Relaxed surfaces of Hf11N10Sn2 (P63/mmc)

Miller indices refer to the conventional cell with roughly a = 3.2 Å, c = 68.5 Å. A slab's termination, or an adsorbate's site, needn't be the most stable one. Unless it was free, the lattice is the bulk crystal's, which may come from another functional.

A (0001) slab (22 Hf, 20 N and 4 Sn atoms), relaxed in r2SCAN:
46
Lattice="3.1858 0 0 -1.5929 2.7589 0 0 0 80.5742" pbc="T T F"
Sn 0 0 7.343
Hf 0 1.839 9.913
N 1.593 0.92 11.245
Hf 0 0 12.497
N 0 1.839 13.788
Hf 1.593 0.92 15.196
N 0 1.839 16.598
Hf 0 0 17.829
N 1.593 0.92 19.104
Hf 0 1.839 20.513
N 1.593 0.92 21.918
Hf 0 0 23.16
N 0 1.839 24.42
Hf 1.593 0.92 25.83
N 0 1.839 27.238
Hf 0 0 28.49
N 1.593 0.92 29.739
Hf 0 1.839 31.148
N 1.593 0.92 32.554
Hf 0 0 33.828
N 0 1.839 35.078
Hf 1.593 0.92 36.44
Sn 0 0 38.831
Sn 0 0 41.743
Hf 1.593 0.92 44.135
N 0 1.839 45.497
Hf 0 0 46.746
N 1.593 0.92 48.02
Hf 0 1.839 49.427
N 1.593 0.92 50.835
Hf 0 0 52.085
N 0 1.839 53.336
Hf 1.593 0.92 54.744
N 0 1.839 56.154
Hf 0 0 57.414
N 1.593 0.92 58.656
Hf 0 1.839 60.061
N 1.593 0.92 61.471
Hf 0 0 62.745
N 0 1.839 63.977
Hf 1.593 0.92 65.378
N 0 1.839 66.786
Hf 0 0 68.077
N 1.593 0.92 69.329
Hf 0 1.839 70.661
Sn 0 0 73.231

A (10-10) slab (88 Hf, 80 N and 16 Sn atoms), relaxed in r2SCAN with the first 92 atoms held:
184
Lattice="3.1858 0 0 0 68.4751 0 0 0 28.7947" pbc="T T F"
Hf 1.593 2.66 12.098
N 1.593 6.572 12.098
N 1.593 9.388 12.098
Hf 1.593 13.275 12.098
Hf 1.593 20.963 12.098
N 1.593 24.85 12.098
N 1.593 27.666 12.098
Hf 1.593 31.578 12.098
N 1.593 35.488 12.098
N 1.593 38.309 12.098
Hf 1.593 42.218 12.098
N 1.593 46.151 12.098
N 1.593 56.562 12.098
Hf 1.593 60.495 12.098
N 1.593 64.404 12.098
N 1.593 67.225 12.098
Hf 0 0 13.018
Hf 0 5.329 13.018
Hf 0 10.668 13.018
Sn 0 15.668 13.018
Sn 0 18.569 13.018
Hf 0 23.57 13.018
Hf 0 28.908 13.018
Hf 0 34.238 13.018
Hf 0 39.567 13.018
Hf 0 44.906 13.018
Sn 0 49.906 13.018
Sn 0 52.807 13.018
Hf 0 57.807 13.018
Hf 0 63.146 13.018
N 1.593 1.25 13.938
N 1.593 4.072 13.938
Hf 1.593 7.98 13.938
N 1.593 11.914 13.938
N 1.593 22.324 13.938
Hf 1.593 26.257 13.938
N 1.593 30.166 13.938
N 1.593 32.987 13.938
Hf 1.593 36.897 13.938
N 1.593 40.81 13.938
N 1.593 43.625 13.938
Hf 1.593 47.512 13.938
Hf 1.593 55.2 13.938
N 1.593 59.087 13.938
N 1.593 61.903 13.938
Hf 1.593 65.815 13.938
Hf 0 2.66 14.857
N 0 6.572 14.857
N 0 9.388 14.857
Hf 0 13.275 14.857
Hf 0 20.963 14.857
N 0 24.85 14.857
N 0 27.666 14.857
Hf 0 31.578 14.857
N 0 35.488 14.857
N 0 38.309 14.857
Hf 0 42.218 14.857
N 0 46.151 14.857
N 0 56.562 14.857
Hf 0 60.495 14.857
N 0 64.404 14.857
N 0 67.225 14.857
Hf 1.593 0 15.777
Hf 1.593 5.329 15.777
Hf 1.593 10.668 15.777
Sn 1.593 15.668 15.777
Sn 1.593 18.569 15.777
Hf 1.593 23.57 15.777
Hf 1.593 28.908 15.777
Hf 1.593 34.238 15.777
Hf 1.593 39.567 15.777
Hf 1.593 44.906 15.777
Sn 1.593 49.906 15.777
Sn 1.593 52.807 15.777
Hf 1.593 57.807 15.777
Hf 1.593 63.146 15.777
N 0 1.25 16.696
N 0 4.072 16.696
Hf 0 7.98 16.696
N 0 11.914 16.696
N 0 22.324 16.696
Hf 0 26.257 16.696
N 0 30.166 16.696
N 0 32.987 16.696
Hf 0 36.897 16.696
N 0 40.81 16.696
N 0 43.625 16.696
Hf 0 47.512 16.696
Hf 0 55.2 16.696
N 0 59.087 16.696
N 0 61.903 16.696
Hf 0 65.815 16.696
Sn 0 49.69 7.122
Sn 0 53.022 7.122
Hf 1.593 47.443 8.556
Hf 1.593 55.27 8.556
Hf 1.593 8.009 8.683
Hf 1.593 26.229 8.683
Hf 1.593 36.897 8.669
Hf 1.593 65.815 8.669
N 0 6.566 9.326
N 0 9.416 9.341
N 0 24.821 9.341
N 0 27.672 9.326
N 0 35.468 9.332
N 0 38.321 9.334
N 0 46.105 9.297
N 0 56.608 9.297
N 0 64.392 9.334
N 0 67.245 9.332
Sn 1.593 49.924 10.049
Sn 1.593 52.789 10.049
Hf 1.593 5.397 10.342
Hf 1.593 10.624 10.35
Hf 1.593 23.614 10.35
Hf 1.593 28.84 10.342
Hf 1.593 34.305 10.338
Hf 1.593 39.491 10.339
Hf 1.593 44.977 10.336
Hf 1.593 57.735 10.336
Hf 1.593 63.222 10.339
Hf 1.593 68.408 10.338
N 0 11.985 11.116
N 0 22.253 11.116
N 0 1.231 11.188
N 0 4.092 11.189
Hf 0 7.986 11.231
Hf 0 26.251 11.231
N 0 30.146 11.189
N 0 33.006 11.188
Hf 0 36.896 11.227
N 0 40.789 11.181
N 0 43.65 11.216
Hf 0 47.558 11.213
Hf 0 55.155 11.213
N 0 59.063 11.216
N 0 61.923 11.181
Hf 0 65.817 11.227
Hf 1.593 2.658 17.568
N 1.593 6.552 17.614
N 1.593 9.412 17.578
Hf 1.593 13.32 17.582
Hf 1.593 20.917 17.582
N 1.593 24.825 17.578
N 1.593 27.686 17.614
Hf 1.593 31.579 17.568
N 1.593 35.469 17.607
N 1.593 38.329 17.606
Hf 1.593 42.224 17.564
Hf 1.593 60.489 17.564
N 1.593 64.383 17.606
N 1.593 67.244 17.607
N 1.593 46.222 17.678
N 1.593 56.49 17.678
Hf 0 44.861 18.445
Hf 0 57.851 18.445
Hf 0 0.068 18.457
Hf 0 5.254 18.456
Hf 0 10.74 18.459
Hf 0 23.498 18.459
Hf 0 28.984 18.456
Hf 0 34.17 18.457
Hf 0 39.635 18.452
Hf 0 63.078 18.452
Sn 0 15.686 18.745
Sn 0 18.551 18.745
N 1.593 1.231 19.463
N 1.593 4.083 19.461
N 1.593 11.867 19.497
N 1.593 22.37 19.497
N 1.593 30.154 19.461
N 1.593 33.007 19.463
N 1.593 40.804 19.469
N 1.593 43.654 19.453
N 1.593 59.059 19.453
N 1.593 61.909 19.469
Hf 0 2.66 20.125
Hf 0 31.578 20.125
Hf 0 42.246 20.112
Hf 0 60.466 20.112
Hf 0 13.205 20.239
Hf 0 21.032 20.239
Sn 1.593 15.453 21.673
Sn 1.593 18.785 21.673

A (10-11) slab (88 Hf, 80 N and 16 Sn atoms), relaxed in r2SCAN with the first 110 atoms held:
184
Lattice="3.1858 0 0 1.5929 68.5306 0 0 0 30.1951" pbc="T T F"
Hf 3.186 23.328 11.836
N 1.593 45.929 11.827
N 1.593 0.99 11.857
N 1.593 3.809 11.97
Hf 1.593 7.715 12.128
Hf 3.186 28.663 12.051
N 1.593 56.331 12.246
N 1.593 11.645 12.286
Hf 3.186 33.988 12.266
Hf 1.593 60.261 12.404
Hf 3.186 39.313 12.48
N 1.593 64.166 12.561
N 1.593 22.047 12.705
Hf 3.186 44.647 12.695
N 1.593 66.985 12.675
Hf 3.186 2.361 12.832
Hf 1.593 25.977 12.863
Sn 3.186 49.643 12.897
N 3.186 6.27 12.99
N 1.593 29.882 13.021
Sn 3.186 52.542 13.013
N 3.186 9.084 13.103
N 1.593 32.701 13.134
Hf 3.186 57.538 13.215
Hf 3.186 12.968 13.26
Hf 1.593 36.608 13.292
N 1.593 40.517 13.449
Hf 3.186 62.872 13.43
Hf 3.186 20.65 13.569
N 1.593 43.331 13.563
Hf 3.186 68.197 13.644
N 3.186 24.533 13.726
Hf 1.593 47.215 13.719
N 3.186 27.347 13.839
Hf 1.593 4.992 13.859
Hf 3.186 31.256 13.997
Hf 1.593 54.896 14.029
Hf 1.593 10.326 14.074
N 3.186 35.163 14.154
N 1.593 58.78 14.185
Sn 1.593 15.322 14.275
N 3.186 37.982 14.268
N 1.593 61.594 14.299
Sn 1.593 18.221 14.392
Hf 3.186 41.887 14.425
Hf 1.593 65.503 14.456
N 3.186 0.879 14.613
Hf 1.593 23.217 14.593
N 3.186 45.817 14.583
N 3.186 3.698 14.727
Hf 1.593 28.552 14.808
Hf 3.186 7.604 14.884
N 3.186 11.534 15.043
Hf 1.593 33.877 15.023
N 3.186 56.22 15.002
Hf 1.593 39.202 15.237
Hf 3.186 60.15 15.161
N 3.186 64.055 15.318
N 3.186 66.874 15.432
N 3.186 21.936 15.462
Hf 1.593 44.536 15.452
Hf 1.593 2.25 15.589
Hf 3.186 25.866 15.62
N 1.593 6.159 15.747
Sn 1.593 49.532 15.653
N 3.186 29.771 15.778
Sn 1.593 52.431 15.77
N 1.593 8.973 15.86
N 3.186 32.59 15.891
Hf 1.593 12.857 16.016
Hf 3.186 36.497 16.049
Hf 1.593 57.427 15.971
N 3.186 40.406 16.206
Hf 1.593 62.761 16.186
Hf 1.593 20.539 16.326
N 3.186 43.22 16.319
Hf 1.593 68.086 16.401
N 1.593 24.422 16.482
Hf 3.186 47.103 16.476
Hf 3.186 4.881 16.615
N 1.593 27.236 16.596
Hf 3.186 10.215 16.83
Hf 1.593 31.145 16.753
Hf 3.186 54.785 16.785
N 1.593 35.052 16.911
N 3.186 58.669 16.942
Sn 3.186 15.211 17.032
N 1.593 37.871 17.024
Sn 3.186 18.11 17.148
N 3.186 61.483 17.055
Hf 1.593 41.776 17.182
Hf 3.186 65.392 17.213
Hf 3.186 23.106 17.35
N 1.593 45.706 17.34
N 1.593 0.768 17.37
N 1.593 3.587 17.484
Hf 1.593 7.492 17.641
Hf 3.186 28.44 17.565
N 1.593 11.423 17.799
Hf 3.186 33.765 17.779
N 1.593 56.108 17.759
Hf 1.593 60.038 17.917
Hf 3.186 39.091 17.994
N 1.593 63.944 18.075
N 1.593 21.825 18.219
Hf 3.186 44.425 18.209
N 1.593 66.763 18.188
Hf 3.186 2.139 18.346
Hf 1.593 25.755 18.377
Sn 3.186 49.421 18.41
Sn 3.186 53.247 6.963
Hf 1.593 55.24 8.665
Hf 1.593 65.72 9.194
N 3.186 56.52 9.468
Hf 3.186 7.828 9.603
N 3.186 64.27 9.798
Sn 1.593 49.566 9.868
Sn 1.593 52.582 9.929
N 3.186 67.121 9.915
N 1.593 6.365 10.204
N 1.593 9.217 10.326
Hf 3.186 26.063 10.336
Hf 1.593 57.596 10.555
Hf 3.186 36.712 10.768
Hf 1.593 63.059 10.755
N 1.593 24.6 10.914
N 1.593 27.488 11.028
Hf 1.593 68.247 10.966
Hf 3.186 47.305 11.114
Hf 3.186 5.157 11.187
N 1.593 35.238 11.347
Hf 3.186 54.952 11.294
Hf 3.186 10.359 11.403
N 1.593 38.13 11.468
N 3.186 58.881 11.474
N 3.186 61.729 11.545
Hf 3.186 65.617 11.748
N 3.186 6.026 18.502
N 1.593 29.66 18.541
N 3.186 8.887 18.58
Hf 3.186 57.393 18.643
Hf 3.186 12.791 18.741
N 1.593 32.472 18.654
Hf 1.593 36.378 18.889
Hf 3.186 62.597 18.857
Hf 3.186 20.386 19.047
N 1.593 40.292 18.976
N 1.593 43.098 19.071
Hf 3.186 68.038 19.08
N 3.186 24.289 19.201
Hf 1.593 46.85 19.225
Hf 1.593 4.696 19.292
N 3.186 27.142 19.35
Hf 1.593 10.178 19.514
Hf 3.186 31.031 19.467
N 3.186 34.916 19.688
N 1.593 58.537 19.719
N 3.186 37.767 19.801
N 1.593 61.389 19.841
Hf 3.186 41.662 19.89
Sn 1.593 15.11 19.996
Hf 1.593 22.928 20.027
N 3.186 0.632 20.147
Sn 1.593 17.974 20.11
Hf 1.593 28.4 20.245
N 3.186 45.635 20.205
N 3.186 3.487 20.265
Hf 3.186 59.924 20.442
Hf 1.593 33.573 20.465
N 3.186 11.263 20.596
Hf 1.593 39.043 20.681
Hf 1.593 2.034 20.877
Hf 1.593 44.244 20.882
N 3.186 21.758 21.019
N 3.186 29.527 21.3
Hf 1.593 12.571 21.391
N 3.186 32.37 21.424
Hf 1.593 20.392 21.707
N 3.186 40.164 21.746
N 3.186 42.998 21.851
Hf 1.593 30.918 22.025
Hf 1.593 41.583 22.442
Sn 3.186 14.758 22.913
Sn 3.186 18.087 23.043
